Relaxed structures: Cmc21 K2S3(100) on P63/mmc Na3P(10-11)

2 cells of K2S3(100) on 3 of Na3P(10-11), with [011] along [1-10-1]; the film is strained by +0.0% and −1.6% in the plane and +0.7% along its normal. The learned potential PET-MAD placed the film on the substrate, for up to three pairs of terminations. DFT then relaxed up to 6 Å on each side of the interface, with the rest of the substrate held and the rest of the film rigid, and the same atoms of each slab alone.

The interface (40 K, 108 Na, 36 P and 60 S atoms), relaxed in r2SCAN+rVV10:
244
Lattice="-7.3486 -9.7104 0 7.3486 -9.7104 0 0 0 56" pbc="T T F"
Na -2.442 -15.22 7.274
Na 2.457 -15.22 7.274
Na 0.008 -5.51 7.274
Na -4.9 -12.43 7.411
Na -0.001 -12.43 7.411
Na 4.898 -12.43 7.411
Na 0 -19.139 7.557
Na -2.45 -9.428 7.557
Na 2.449 -9.428 7.557
P -4.901 -8.014 8.419
P -0.001 -8.014 8.419
P 4.897 -8.014 8.419
P -2.451 -12.569 8.78
P 2.449 -12.569 8.78
P -0.001 -2.858 8.78
Na -0.001 -16.916 9.498
Na -2.45 -7.206 9.498
Na 2.449 -7.206 9.498
Na -4.892 -10.454 9.674
Na 0.007 -10.454 9.674
Na 4.906 -10.454 9.674
Na -2.453 -15.104 10.278
Na 2.446 -15.104 10.278
Na -0.003 -5.394 10.278
Na -0.003 -13.246 10.647
Na -2.452 -3.535 10.647
Na 2.447 -3.535 10.647
Na -2.449 -11.284 11.407
Na 2.45 -11.284 11.407
Na -4.901 -8.02 11.448
Na -0.002 -8.02 11.448
Na 4.897 -8.02 11.448
Na 0.001 -1.574 11.407
P -0.001 -15.739 12.092
P -2.451 -6.029 12.092
P 2.448 -6.029 12.092
P -4.899 -10.615 12.682
P 0 -10.615 12.682
P 4.899 -10.615 12.682
Na 0 -18.384 13.312
Na -2.449 -15.161 13.318
Na 2.45 -15.161 13.318
Na -2.449 -8.674 13.312
Na 2.45 -8.674 13.312
Na 0 -5.451 13.318
Na 0 -13.22 13.948
Na -2.449 -3.51 13.948
Na 2.45 -3.51 13.948
Na -2.449 -11.32 14.597
Na 2.45 -11.32 14.597
Na 0 -1.61 14.597
Na 0 -15.867 15.233
Na -4.899 -9.379 15.226
Na 0 -9.379 15.226
Na 4.899 -9.379 15.226
Na -2.449 -6.156 15.233
Na 2.45 -6.156 15.233
P -2.449 -13.925 15.863
P 2.45 -13.925 15.863
P 0 -4.215 15.863
P 0 -18.472 16.498
P -2.449 -8.761 16.498
P 2.45 -8.761 16.498
Na 0 -13.308 17.135
Na -4.899 -6.82 17.128
Na 0 -6.82 17.128
Na 4.899 -6.82 17.128
Na -2.449 -3.597 17.135
Na 2.45 -3.597 17.135
Na -2.449 -11.366 17.764
Na 2.45 -11.366 17.764
Na 0 -1.656 17.764
Na -4.899 -9.466 18.413
Na 0 -9.467 18.413
Na 4.899 -9.467 18.413
Na 0 -17.236 19.043
Na -2.449 -14.013 19.049
Na 2.45 -14.013 19.049
Na -2.45 -7.525 19.043
Na 2.45 -7.525 19.043
Na 0 -4.302 19.049
P -4.899 -12.072 19.679
P 0 -12.072 19.679
P 4.899 -12.072 19.679
P -4.899 -6.908 20.315
P 0 -6.908 20.315
P 4.899 -6.908 20.315
Na 0 -14.677 20.944
Na -2.449 -4.966 20.944
Na 2.45 -4.966 20.944
Na -2.449 -11.454 20.951
Na 2.45 -11.454 20.951
Na 0 -1.743 20.951
Na -4.899 -9.513 21.58
Na 0 -9.513 21.58
Na 4.899 -9.513 21.58
Na 0 -17.323 22.23
Na -2.449 -7.613 22.23
Na 2.45 -7.613 22.23
Na -2.449 -15.382 22.859
Na 2.45 -15.382 22.859
Na -4.899 -12.159 22.866
Na 0 -12.159 22.866
Na 4.899 -12.159 22.866
Na 0 -5.672 22.859
P -2.449 -10.218 23.495
P 2.45 -10.218 23.495
P 0 -0.508 23.495
P 0.023 -14.765 24.158
P -2.454 -5.052 24.204
P 2.434 -5.048 24.152
Na 0.002 -9.507 24.72
Na -2.462 -12.809 24.796
Na 2.49 -12.803 24.829
Na -4.905 -9.622 24.784
Na 4.896 -9.604 24.801
Na -0.034 -3.081 24.827
Na -0.034 -17.366 25.517
Na -2.453 -7.67 25.5
Na 2.506 -7.557 25.614
Na 2.443 -15.599 25.771
Na -0.048 -5.812 25.933
Na -2.374 -15.421 25.969
Na -2.38 -10.383 26.631
Na 2.292 -10.331 26.567
Na 2.411 -3.915 26.816
Na 0.042 -0.624 26.783
Na 0.04 -13.592 26.857
Na -2.463 -3.969 26.981
P 0.032 -8.379 27.345
P -4.906 -8.335 27.315
P 4.952 -8.281 27.322
P -2.465 -12.92 27.895
P 2.443 -12.66 28.106
P 0.011 -3.156 28.127
Na 4.856 -11.121 28.539
Na -4.754 -11.209 28.646
Na 2.345 -15.318 28.709
Na -0.155 -11.198 28.713
Na -2.479 -8.17 28.733
Na 0.012 -17.826 28.911
Na -2.733 -15.482 28.943
Na 2.612 -8.608 28.95
Na 0.378 -5.901 28.926
S 5.246 -9.539 30.746
S 1.75 -16.7 30.846
S -1.515 -9.687 30.8
S 2.352 -6.479 30.808
K -0.778 -2.775 31.346
K 2.937 -13.692 32.28
K -4.26 -13.501 32.304
K -0.62 -12.444 32.322
S -2.838 -10.324 32.315
S 0.926 -6.049 32.307
K 1.145 -9.137 32.385
S 0.654 -15.877 32.462
S 4.368 -10.352 32.504
K -2.792 -7.305 32.495
K -6.583 -9.282 32.55
K 4.709 -7.236 32.68
S -1.858 -9.838 34.1
S 1.824 -6.617 34.103
S 1.774 -16.351 34.16
S 5.484 -9.8 34.195
S -1.879 -4.923 34.31
S -1.866 -14.526 34.371
S -5.539 -11.524 34.357
S 1.776 -11.508 34.359
S -3.062 -15.079 36.013
K 4.611 -12.1 36.019
S 0.585 -11.051 36.034
K -0.679 -7.53 36.047
S -3.05 -5.418 35.998
K 0.888 -4.356 36.011
S 0.61 -1.335 36.013
K -0.684 -17.223 36.122
K 0.924 -14.068 36.072
K -2.778 -12.058 36.076
K -4.357 -8.934 36.071
K 2.986 -8.943 36.089
S -1.882 -14.67 37.691
S -5.552 -11.49 37.686
S 1.796 -11.49 37.686
S -1.882 -4.959 37.691
S 1.79 -16.346 38.025
S -1.875 -9.816 38.027
S 5.474 -9.816 38.027
S 1.79 -6.636 38.025
S 0.615 -15.884 39.688
K 2.995 -13.783 39.688
K -0.674 -12.379 39.688
S -3.053 -10.279 39.687
S 4.295 -10.279 39.687
K -6.417 -9.223 39.688
K 0.931 -9.223 39.688
K -2.74 -7.229 39.687
K 4.609 -7.229 39.687
S 0.615 -6.173 39.688
K 2.994 -4.073 39.688
K -0.674 -2.669 39.688
S 1.796 -16.345 41.347
S 1.796 -6.635 41.347
S -1.882 -9.815 41.352
S 5.466 -9.815 41.352
S -1.875 -14.671 41.688
S -5.558 -11.491 41.686
S 1.79 -11.491 41.686
S -1.875 -4.961 41.688
K 0.94 -14.078 43.326
K -2.733 -12.086 43.323
K 4.615 -12.086 43.323
S 0.611 -11.014 43.348
K 0.94 -4.368 43.326
S 0.611 -1.303 43.348
K -0.639 -17.291 43.358
S -3.053 -15.152 43.35
K -4.321 -8.871 43.358
K 3.028 -8.871 43.358
K -0.639 -7.58 43.358
S -3.053 -5.442 43.35
S -1.861 -14.78 45.033
S -5.536 -11.377 45.026
S 1.812 -11.377 45.026
S -1.861 -5.069 45.033
S 1.801 -16.341 45.319
S -1.868 -9.825 45.316
S 5.481 -9.825 45.316
S 1.801 -6.63 45.319
K -4.287 -13.671 46.764
K 3.061 -13.671 46.764
K -0.608 -12.486 46.771
K -0.608 -2.776 46.771
S 0.74 -15.73 47.02
S -2.936 -10.441 47.013
S 4.413 -10.441 47.013
S 0.74 -6.019 47.02
K -6.234 -9.084 47.288
K 1.114 -9.084 47.288
K -2.555 -7.379 47.287
K 4.794 -7.379 47.287
S 2.015 -15.913 48.63
S -1.671 -10.245 48.631
S 5.678 -10.245 48.631
S 2.015 -6.202 48.63

The strained slab of Cmc21 K2S3(100) alone (40 K and 60 S atoms), relaxed in r2SCAN+rVV10:
100
Lattice="-7.3486 -9.7104 0 7.3486 -9.7104 0 0 0 32" pbc="T T F"
S -7.05 -9.873 7.08
S 0.304 -9.876 7.081
S -3.378 -5.89 7.079
S 3.973 -5.896 7.081
K -0.588 -16.75 8.393
K -4.262 -8.733 8.393
K 3.082 -8.735 8.394
K -0.594 -7.016 8.393
S 2.706 -15.393 8.697
S -0.962 -10.086 8.697
S 6.382 -10.089 8.696
S 2.706 -5.681 8.695
K -2.312 -13.368 8.938
K 1.368 -12.136 8.931
K -2.313 -3.654 8.937
K 1.363 -2.403 8.93
S 0.111 -19.16 10.385
S 0.114 -9.446 10.386
S -3.564 -6.318 10.386
S 3.78 -6.32 10.386
S 0.123 -14.435 10.675
S -3.551 -11.048 10.671
S 3.796 -11.048 10.671
S 0.122 -4.717 10.675
K 1.312 -16.942 12.327
S -1.105 -14.796 12.343
S -4.777 -10.683 12.339
S 2.57 -10.683 12.34
K -2.361 -8.537 12.327
K 4.987 -8.537 12.327
K 1.31 -7.231 12.326
S -1.105 -5.084 12.343
K 2.902 -13.744 12.359
K -0.77 -11.734 12.356
K 2.901 -4.033 12.358
K -0.771 -2.023 12.358
S 0.086 -14.328 14.003
S -3.584 -11.149 13.998
S 3.764 -11.149 13.998
S 0.086 -4.618 14.003
S 0.093 -19.185 14.339
S 0.093 -9.475 14.339
S -3.591 -6.294 14.338
S 3.758 -6.294 14.338
K -0.772 -16.598 16
S 2.583 -15.542 16
K -2.386 -13.442 16.001
K 1.294 -12.038 16
S -1.085 -9.938 16
S 6.263 -9.938 16
K -4.449 -8.881 16.001
K 2.899 -8.881 16.001
K -0.772 -6.887 16
S 2.583 -5.832 16
K -2.386 -3.731 16.001
K 1.294 -2.327 16
S 0.086 -19.183 17.664
S 0.086 -9.473 17.664
S -3.584 -6.293 17.66
S 3.764 -6.294 17.66
S 0.093 -14.33 18
S -3.591 -11.149 17.998
S 3.758 -11.149 17.998
S 0.093 -4.62 18
K 2.908 -13.737 19.638
K -0.766 -11.745 19.635
K 2.908 -4.026 19.638
K -0.766 -2.034 19.635
K 1.328 -16.949 19.67
S -1.085 -14.811 19.662
S -4.77 -10.672 19.66
S 2.579 -10.672 19.66
K -2.353 -8.53 19.67
K 4.995 -8.53 19.67
K 1.328 -7.239 19.67
S -1.085 -5.1 19.662
S 0.106 -14.438 21.345
S -3.569 -11.036 21.339
S 3.78 -11.036 21.339
S 0.106 -4.728 21.345
S 0.1 -19.194 21.629
S 0.1 -9.484 21.629
S -3.58 -6.289 21.632
S 3.769 -6.289 21.632
K -2.319 -13.329 23.076
K 1.36 -12.145 23.083
K -2.319 -3.619 23.076
K 1.359 -2.434 23.083
S 2.708 -15.388 23.333
S -0.968 -10.1 23.326
S 6.381 -10.1 23.326
S 2.708 -5.678 23.333
K -0.587 -16.748 23.599
K -4.266 -8.743 23.6
K 3.082 -8.743 23.6
K -0.587 -7.038 23.599
S -7.052 -9.903 24.943
S 0.297 -9.903 24.943
S -3.366 -5.861 24.942
S 3.983 -5.861 24.942

The interface (40 K, 108 Na, 36 P and 60 S atoms), relaxed in r2SCAN+rVV10:
244
Lattice="-7.3486 -9.7104 0 7.3486 -9.7104 0 0 0 56" pbc="T T F"
Na -0.003 -16.733 7.129
Na -2.453 -7.022 7.129
Na 2.446 -7.022 7.129
Na -4.903 -12.883 7.808
Na -0.004 -12.883 7.808
Na 4.895 -12.883 7.808
Na -2.446 -10.014 7.767
Na 2.453 -10.014 7.767
Na 0.004 -0.304 7.767
P -4.902 -8.051 8.378
P -0.003 -8.051 8.378
P 4.896 -8.051 8.378
P -2.452 -12.462 9.162
P 2.447 -12.462 9.162
P -0.003 -2.752 9.162
Na -2.453 -15.21 9.844
Na 2.447 -15.21 9.844
Na -0.003 -5.5 9.844
Na -4.894 -10.523 9.88
Na 0.005 -10.523 9.88
Na 4.904 -10.523 9.88
Na -0.001 -17.453 9.991
Na -2.45 -7.742 9.991
Na 2.449 -7.742 9.991
Na -0.002 -13.344 10.997
Na -2.452 -3.633 10.997
Na 2.447 -3.633 10.997
Na -2.449 -11.337 11.727
Na 2.45 -11.337 11.727
Na 0 -1.627 11.727
Na -4.899 -7.898 11.825
Na 0 -7.898 11.825
Na 4.899 -7.898 11.825
P -0.001 -15.859 12.326
P -2.451 -6.149 12.326
P 2.448 -6.149 12.326
P -4.899 -10.615 12.927
P 0 -10.615 12.927
P 4.899 -10.615 12.927
Na 0 -18.384 13.557
Na -2.449 -15.161 13.563
Na 2.45 -15.161 13.563
Na -2.449 -8.674 13.557
Na 2.45 -8.674 13.557
Na 0 -5.451 13.563
Na 0 -13.22 14.193
Na -2.449 -3.51 14.193
Na 2.45 -3.51 14.193
Na -2.449 -11.32 14.842
Na 2.45 -11.32 14.842
Na 0 -1.61 14.842
Na 0 -15.867 15.478
Na -4.899 -9.379 15.472
Na 0 -9.379 15.472
Na 4.899 -9.379 15.472
Na -2.449 -6.156 15.478
Na 2.45 -6.156 15.478
P -2.449 -13.925 16.108
P 2.45 -13.925 16.108
P 0 -4.215 16.108
P 0 -18.472 16.744
P -2.449 -8.761 16.744
P 2.45 -8.761 16.744
Na 0 -13.308 17.38
Na -4.899 -6.82 17.373
Na 0 -6.82 17.373
Na 4.899 -6.82 17.373
Na -2.449 -3.597 17.38
Na 2.45 -3.597 17.38
Na -2.449 -11.366 18.009
Na 2.45 -11.366 18.009
Na 0 -1.656 18.009
Na -4.899 -9.466 18.659
Na 0 -9.467 18.659
Na 4.899 -9.467 18.659
Na 0 -17.236 19.288
Na -2.449 -14.013 19.295
Na 2.45 -14.013 19.295
Na -2.45 -7.525 19.288
Na 2.45 -7.525 19.288
Na 0 -4.302 19.295
P -4.899 -12.072 19.924
P 0 -12.072 19.924
P 4.899 -12.072 19.924
P -4.899 -6.908 20.56
P 0 -6.908 20.56
P 4.899 -6.908 20.56
Na 0 -14.677 21.189
Na -2.449 -11.454 21.196
Na 2.45 -11.454 21.196
Na -2.449 -4.966 21.189
Na 2.45 -4.966 21.189
Na 0 -1.743 21.196
Na -4.899 -9.513 21.826
Na 0 -9.513 21.826
Na 4.899 -9.513 21.826
Na 0 -17.323 22.475
Na -2.449 -7.613 22.475
Na 2.45 -7.613 22.475
Na -2.449 -15.382 23.104
Na 2.45 -15.382 23.104
Na -4.899 -12.159 23.111
Na 0 -12.159 23.111
Na 4.899 -12.159 23.111
Na 0 -5.672 23.104
P -2.449 -10.218 23.74
P 2.45 -10.218 23.74
P 0 -0.508 23.74
P -2.492 -4.992 24.402
P 2.442 -5.02 24.389
P 0.047 -14.652 24.469
Na 2.325 -12.792 24.911
Na 0.016 -9.518 24.94
Na -2.289 -12.928 25.029
Na 4.883 -9.629 24.967
Na -4.92 -9.403 24.976
Na -0.049 -3.17 24.954
Na 2.585 -7.621 25.63
Na -0.217 -17.167 25.733
Na -2.399 -7.496 25.794
Na 2.429 -15.442 26.197
Na -4.867 -12.949 26.615
Na 0.15 -5.64 26.652
Na -2.545 -3.406 26.801
Na -0.014 -0.496 26.776
Na -2.523 -10.325 26.858
Na -2.621 -15.329 27.075
Na 2.5 -10.368 27.12
Na 0.029 -13.426 27.419
P -0.029 -8.511 27.512
P 4.817 -8.449 27.459
P -4.979 -8.226 27.584
P 0.05 -3.001 28.039
P -2.644 -12.657 28.397
P 2.599 -12.741 28.71
Na -0.246 -17.641 28.915
Na -5.157 -10.881 28.933
Na 5.201 -10.928 29.037
Na 2.525 -7.932 28.963
Na -2.519 -8.25 29.116
S -0.035 -6.984 29.149
Na 2.431 -15.509 29.262
Na -0.153 -10.967 29.276
Na -1.749 -4.612 29.345
Na 2.183 -4.555 29.307
S 3.92 -6.444 30.832
S -6.825 -9.548 30.979
S -2.954 -6.322 31.13
K -2.27 -13.27 31.645
S -0.897 -10.352 32.056
K 1.484 -12.41 32.32
K -0.264 -7.243 32.276
K 3.085 -9.07 32.423
S 6.495 -10.131 32.456
K -4.004 -9.005 32.468
S -4.477 -5.942 32.545
S 2.781 -5.9 32.529
K -0.741 -16.778 32.594
K 1.397 -2.492 32.742
K -2.248 -3.845 32.881
S 0.225 -9.808 33.802
S 3.822 -6.587 34.202
S -7.251 -9.653 34.253
S -3.57 -6.481 34.334
S 0.181 -14.493 34.444
S -3.482 -11.286 34.47
S 3.831 -11.31 34.476
S 0.211 -4.891 34.479
K -0.698 -11.888 35.995
S -1.022 -14.949 36.104
S -4.721 -10.889 36.126
S 2.627 -10.865 36.132
K -2.281 -8.788 36.108
K 1.327 -7.467 36.089
S -1.032 -5.271 36.135
K 3.04 -4.222 36.095
K 1.331 -17.095 36.185
K 2.878 -13.897 36.201
K 5.012 -8.749 36.203
K -0.716 -2.229 36.208
S 0.143 -14.51 37.794
S -3.528 -11.331 37.789
S 3.821 -11.331 37.789
S 0.143 -4.8 37.794
S -7.199 -9.657 38.13
S 0.15 -9.657 38.13
S -3.534 -6.476 38.128
S 3.815 -6.476 38.128
K -0.715 -16.78 39.791
S 2.64 -15.725 39.791
K -2.33 -13.624 39.791
K 1.351 -12.22 39.791
S -1.029 -10.12 39.791
S 6.32 -10.12 39.791
K -4.393 -9.063 39.791
K 2.956 -9.063 39.791
K -0.715 -7.07 39.791
S 2.64 -6.014 39.791
K -2.33 -3.913 39.791
K 1.351 -2.509 39.791
S -7.206 -9.655 41.455
S 0.143 -9.655 41.455
S -3.528 -6.476 41.45
S 3.821 -6.476 41.45
S 0.15 -14.512 41.791
S -3.534 -11.332 41.789
S 3.815 -11.332 41.789
S 0.15 -4.802 41.791
K 2.965 -13.919 43.429
K -0.709 -11.927 43.426
K 2.965 -4.208 43.429
K -0.709 -2.216 43.426
K 1.385 -17.131 43.461
S -1.028 -14.993 43.453
S -4.713 -10.854 43.451
S 2.636 -10.854 43.451
K -2.296 -8.712 43.461
K 5.052 -8.712 43.461
K 1.385 -7.421 43.461
S -1.028 -5.282 43.453
S 0.163 -14.62 45.136
S -3.512 -11.218 45.13
S 3.837 -11.218 45.13
S 0.163 -4.91 45.136
S -7.192 -9.666 45.42
S 0.157 -9.666 45.42
S -3.523 -6.471 45.422
S 3.825 -6.471 45.422
K -2.263 -13.511 46.867
K 1.416 -12.327 46.874
K -2.263 -3.801 46.867
K 1.416 -2.616 46.874
S 2.765 -15.57 47.123
S -0.911 -10.282 47.117
S 6.438 -10.282 47.117
S 2.765 -5.86 47.123
K -0.53 -16.93 47.39
K -4.21 -8.925 47.391
K 3.139 -8.925 47.391
K -0.53 -7.22 47.39
S -6.995 -10.085 48.734
S 0.354 -10.085 48.734
S -3.309 -6.043 48.733
S 4.04 -6.043 48.733
